Relaxed structures: Y on AlGaAs2(110)

The contact is strained to fit the semiconductor's face, in one or more orientations, and the learned potential PET-MAD chose the terminations. DFT then relaxed each cell, with the semiconductor's middle held.

A periodic cell with two interfaces (Al35As75Ga35Y51), relaxed in r2SCAN:
196
Lattice="-8.0294 5.6667 0 -4.0147 -11.3334 0 -0.9559 4.2326 42.5589" pbc="T T T"
Al -6.022 -8.5 0
As -8.029 -7.089 0
As -4.015 -7.089 0
Al -10.037 -2.833 0
Al -6.022 -2.833 0
Al -2.007 -2.833 0
As -8.029 -1.422 0
As -4.015 -1.422 0
Al -6.022 2.833 0
As -8.029 4.245 0
Ga -8.029 -5.667 2.007
Ga -4.015 -5.667 2.007
As -10.037 -4.245 2.007
As -6.022 -4.245 2.007
As -2.007 -4.245 2.007
Ga -8.029 0 2.007
Ga -4.015 0 2.007
As -6.022 1.422 2.007
As -2.007 1.422 2.007
Ga -8.029 5.667 2.007
Al -6.022 -8.5 4.015
As -8.029 -7.089 4.015
As -4.015 -7.089 4.015
Al -10.037 -2.833 4.015
Al -6.022 -2.833 4.015
Al -2.007 -2.833 4.015
As -8.029 -1.422 4.015
As -4.015 -1.422 4.015
Al -6.022 2.833 4.015
As -8.029 4.245 4.015
Ga -8.029 -5.667 6.022
Ga -4.015 -5.667 6.022
As -10.037 -4.245 6.022
As -6.022 -4.245 6.022
As -2.007 -4.245 6.022
Ga -8.029 0 6.022
Ga -4.015 0 6.022
As -6.022 1.422 6.022
As -2.007 1.422 6.022
Ga -8.029 5.667 6.022
As -8.008 -7.103 8.01
Al -6.006 -2.852 8.04
Al -10.081 -2.799 7.966
Al -2.004 -2.82 8.033
As -8.033 -1.483 7.964
Al -6.019 2.855 7.993
As -8.029 4.238 8.032
Al -6.002 -8.51 8.097
As -4.024 -7.026 8.066
As -4.02 -1.404 8.071
As -10.054 -4.168 9.889
Ga -8.075 -0.029 9.88
Ga -3.937 0.097 10.034
As -6.117 1.476 10.02
Ga -7.992 5.679 10.032
Ga -8.22 -5.758 10.055
Ga -3.971 -5.649 10.12
As -6.068 -4.246 10.091
As -9.94 1.558 10.142
As -1.937 1.473 10.173
As -8.124 -1.426 12.001
Al -8.01 2.716 11.97
Al -6.024 -2.709 12.115
As -3.906 -1.254 12.139
As -4.024 -7.215 12.204
Al -5.254 4.57 12.19
Ga -7.716 5.154 12.534
Y -6.413 -5.709 12.577
Y -10.108 -3.667 12.638
Y -5.972 0.599 12.651
Al -1.394 1.9 12.662
Y -10.071 0.479 12.805
As -3.833 2.88 13.111
Al -1.801 -1.568 13.506
Y -4.443 -2.608 14.639
Y -7.814 -2.047 14.788
Y -3.371 0.896 14.941
Y -8.052 2.189 15.03
Y -4.279 -7.209 15.129
Y -8.323 -6.455 15.277
Y -8.131 6.024 15.318
Ga -5.931 -4.841 15.635
As -5.934 -0.021 15.608
As -9.826 -3.804 15.729
As -9.767 -0.1 15.684
Ga -2.175 -1.601 16.16
As -2.435 2.862 16.602
As -6.565 3.919 16.606
Y -3.214 -4.271 17.611
Y -7.058 -3.327 17.89
Y -10.38 -2.042 17.97
Y -7.673 0.2 17.997
Y -4.265 -0.971 18.07
Y -4.833 2.546 18.335
Y -6.056 -6.386 18.424
Y -9.865 -5.417 18.455
Y -8.566 3.689 18.57
Y -1.479 1.331 18.732
Y -3.761 -6.322 20.793
Y -4.907 -3.209 20.769
Y -8.336 -1.836 20.752
Y -9.159 1.464 20.979
Y -5.506 0.39 21.088
Y -7.846 -5.164 21.194
Y -11.308 -4.028 21.332
Y -2.829 2.902 21.482
Y -2.101 -0.778 21.57
Y -6.542 3.756 21.637
Y -6.792 -2.715 23.715
Y -10.321 -1.61 23.736
Y -5.515 -5.892 23.761
Y -2.974 -3.573 23.796
Y -7.503 0.895 24.06
Y -9.599 -4.851 24.305
Y -1.192 1.885 24.296
Y -4.157 -0.128 24.654
Y -4.286 3.389 24.669
Y -8.396 4.403 24.773
As -11.227 0.026 25.887
As -7.257 -5.169 25.973
As -6.511 -1.078 25.974
As -2.672 -1.938 26.226
Ga -6.733 2.705 26.222
Ga -7.285 6.979 26.543
Y -5.033 -3.383 26.774
As -3.131 1.935 26.771
Y -8.857 -2.521 26.913
Y -5.357 -7.112 27.237
Y -9.387 1.65 27.506
Y -5.21 4.804 27.87
Y -5.528 0.76 28.02
Y -9.5 5.554 28.035
As -8.186 7.939 28.909
As -8.158 -0.346 29.053
As -4.632 -4.723 29.226
As -8.697 -4.037 29.338
Al -6.852 -5.665 29.873
Al -6.822 6.185 30.009
Al -3.751 -0.704 30.07
Y -10.654 -1.457 30.19
As -5.548 2.879 30.179
Y -2.735 2.417 30.266
As -9.494 3.241 30.255
Y -6.7 -2.351 30.463
Al -7.551 1.475 30.63
Al -3.508 -3.625 31.074
Ga -4.939 -7.328 32.31
As -6.979 -5.816 32.383
As -2.905 0.255 32.442
Ga -5.073 4.151 32.431
As -6.972 5.719 32.437
Ga -8.929 -1.55 32.493
Ga -4.725 -1.455 32.539
As -6.928 -0.018 32.547
Ga -9.012 4.376 32.484
As -11.032 0.08 32.564
Al -6.999 -4.333 34.452
Al -6.977 1.398 34.548
As -8.981 2.85 34.465
As -4.997 2.825 34.519
Al -6.986 7.082 34.523
As -8.967 8.514 34.53
As -8.976 -2.87 34.56
As -4.982 -2.865 34.555
Al -10.978 1.425 34.578
Al -2.961 1.472 34.577
Ga -4.971 -7.101 36.537
As -6.978 -5.679 36.537
Ga -8.985 -1.434 36.537
Ga -4.971 -1.434 36.537
As -10.993 -0.012 36.537
As -6.978 -0.012 36.537
As -2.963 -0.012 36.537
Ga -8.985 4.233 36.537
Ga -4.971 4.233 36.537
As -6.978 5.655 36.537
Al -6.978 -4.268 38.544
As -8.985 -2.856 38.544
As -4.971 -2.856 38.544
Al -10.993 1.399 38.544
Al -6.978 1.399 38.544
Al -2.963 1.399 38.544
As -8.985 2.81 38.544
As -4.971 2.81 38.544
Al -6.978 7.066 38.544
As -8.985 8.477 38.544
Ga -4.971 -7.101 40.552
As -6.978 -5.679 40.552
Ga -8.985 -1.434 40.552
Ga -4.971 -1.434 40.552
As -10.993 -0.012 40.552
As -6.978 -0.012 40.552
As -2.963 -0.012 40.552
Ga -8.985 4.233 40.552
Ga -4.971 4.233 40.552
As -6.978 5.655 40.552

A periodic cell with two interfaces (Al35As74Ga35Y50), relaxed in r2SCAN:
194
Lattice="4.0147 5.6667 0 -12.0441 11.3334 0 4.6757 -0.0857 42.1322" pbc="T T T"
Al -2.007 2.833 0
Al 2.007 2.833 0
As -4.015 4.245 0
As 0 4.245 0
Al -6.022 8.5 0
Al -2.007 8.5 0
As -8.029 9.911 0
As -4.015 9.911 0
Al -6.022 14.167 0
As -8.029 15.578 0
Ga -4.015 5.667 2.007
Ga 0 5.667 2.007
Ga 4.015 5.667 2.007
As -6.022 7.089 2.007
As -2.007 7.089 2.007
As 2.007 7.089 2.007
Ga -8.029 11.333 2.007
Ga -4.015 11.333 2.007
As -10.037 12.756 2.007
As -6.022 12.756 2.007
Al -2.007 2.833 4.015
Al 2.007 2.833 4.015
As -4.015 4.245 4.015
As 0 4.245 4.015
Al -6.022 8.5 4.015
Al -2.007 8.5 4.015
As -8.029 9.911 4.015
As -4.015 9.911 4.015
Al -6.022 14.167 4.015
As -8.029 15.578 4.015
Ga -4.015 5.667 6.022
Ga 0 5.667 6.022
Ga 4.015 5.667 6.022
As -6.022 7.089 6.022
As -2.007 7.089 6.022
As 2.007 7.089 6.022
Ga -8.029 11.333 6.022
Ga -4.015 11.333 6.022
As -10.037 12.756 6.022
As -6.022 12.756 6.022
As -7.998 15.532 7.896
Al 1.935 2.945 7.979
As -3.983 9.848 8.03
As 0.018 9.857 8.003
Al -5.992 14.118 8.017
Al -1.96 2.797 8.083
As -0.056 4.343 8.076
Al -1.989 8.448 8.058
Al -6.028 8.479 8.066
As -8.034 9.923 8.124
Ga 4.256 5.748 9.688
As -6.03 12.648 9.939
Ga -4.031 5.633 9.954
Ga -4.081 11.221 10.044
As 2.059 1.801 10.101
As 2.039 7.04 10.123
As -6.028 7.059 10.12
Ga -8.145 11.518 10.139
As -2.078 7.155 10.165
Ga 0.02 5.553 10.288
Y -4.271 14.39 11.094
As -6.923 15.525 11.462
As -0.286 9.892 11.958
Al -2.511 8.712 12.214
Al 0.229 4.136 12.403
Y 4.048 6.673 12.364
Al 1.611 8.302 12.358
As -4.358 10.339 12.435
Ga -5.537 7.832 12.57
Al -9.122 11.361 12.552
Al 2.553 2.981 12.688
Y -2.114 5.826 12.768
Y -6.792 10.289 14.051
Y -6.767 15.094 14.151
Y -0.468 8.805 14.583
Y -3.486 12.27 14.667
Y 1.384 5.747 14.801
Y -0.945 3.224 14.996
Y -3.816 8.113 15.02
As 4.112 6.135 15.12
Y -9.248 12.638 15.357
As -6.236 12.707 15.454
As -1.602 6.145 15.639
As -2.237 10.166 16.322
As -6.342 8.809 16.362
As 1.41 3.499 16.535
As 1.191 7.904 17.01
Y -5.025 14.556 17.442
Y -3.36 5.026 17.526
Y 3.833 6.942 17.863
Y -6.703 11.508 17.953
Y -1.47 7.954 18.185
Y -2.233 12.333 18.161
Y 0.239 5.154 18.42
Y -4.289 9.538 18.442
Y 3.369 3.217 18.518
Ga -9.537 11.652 18.623
Y 1.598 8.827 20.465
Y -3.983 6.827 20.641
Y -4.014 12.797 20.771
Y -6.247 15.547 20.857
Y 2.342 5.463 20.958
Y 1.019 2.137 21.052
Y -1.796 9.758 21.09
Y -7.658 12.184 21.146
Y -0.978 6.471 21.548
Y -5.177 9.778 21.716
As 0.629 10.664 22.852
Y 3.51 3.43 23.452
Y -0.487 4.034 23.549
Y -3.781 14.978 23.523
Y -2.575 11.322 23.876
Y 6.049 6.104 23.976
Y 2.553 6.556 23.95
Y -5.998 12.541 24.162
Y -3.656 7.642 24.287
Y -0.214 8.41 24.439
Ga -4.979 10.08 25.391
Ga 0.163 5.803 25.658
As 3.752 1.904 25.89
Ga -7.79 10.819 26.166
Y -2.948 13.772 26.419
Y 1.123 3.102 26.53
Y 1.483 10.558 26.564
Y 5.475 3.99 26.801
Y -2.556 9.739 27.214
Y 2.458 6.639 27.344
Al -0.667 7.407 27.531
As -0.858 12.106 27.475
As -5.239 12.907 28.005
Al -5.672 10.39 28.177
As 5.201 6.39 28.276
As 2.697 9.24 28.658
Y 3.902 1.278 28.791
As 2.489 4.098 28.752
Al 0.278 5.406 29.183
Y -2.782 12.738 29.648
Y -3.049 7.011 29.697
Al 4.52 4.658 29.905
As -3.543 9.89 29.855
Al -5.508 14.329 30.042
As -3.414 15.681 30.029
Y 0.55 8.373 30.308
Y 4.647 8.171 30.428
Ga 0.567 5.446 31.868
As 2.754 1.415 32.013
Ga 0.655 10.924 32.006
As -1.261 12.589 32.018
As -5.304 12.736 32.014
As -1.401 7.043 32.065
As 2.546 7.087 32.092
Ga -3.339 11.099 32.105
Ga -7.314 11.242 32.127
Ga 4.665 5.585 32.173
Al -1.364 13.997 34.038
Al 2.664 2.749 34.07
As 0.646 4.17 34.054
As 4.68 4.162 34.138
Al -1.356 8.382 34.092
Al 2.644 8.415 34.12
As -3.386 9.769 34.123
Al -5.338 14.094 34.085
As -3.32 15.491 34.116
As 0.642 9.801 34.172
As 2.668 1.337 36.11
Ga 0.661 5.581 36.11
Ga 4.676 5.581 36.11
As -1.346 7.003 36.11
As 2.668 7.003 36.11
Ga -7.368 11.248 36.11
Ga -3.354 11.248 36.11
Ga 0.661 11.248 36.11
As -5.361 12.67 36.11
As -1.346 12.67 36.11
Al 2.668 2.748 38.118
As 0.661 4.159 38.118
As 4.676 4.159 38.118
Al -1.346 8.414 38.118
Al 2.668 8.414 38.118
As -3.354 9.826 38.118
As 0.661 9.826 38.118
Al -5.361 14.081 38.118
Al -1.346 14.081 38.118
As -3.354 15.492 38.118
Ga 0.661 5.581 40.125
Ga 4.676 5.581 40.125
As -1.346 7.003 40.125
As 2.668 7.003 40.125
As 6.683 7.003 40.125
Ga -7.368 11.248 40.125
Ga -3.354 11.248 40.125
Ga 0.661 11.248 40.125
As -5.361 12.67 40.125
As -1.346 12.67 40.125
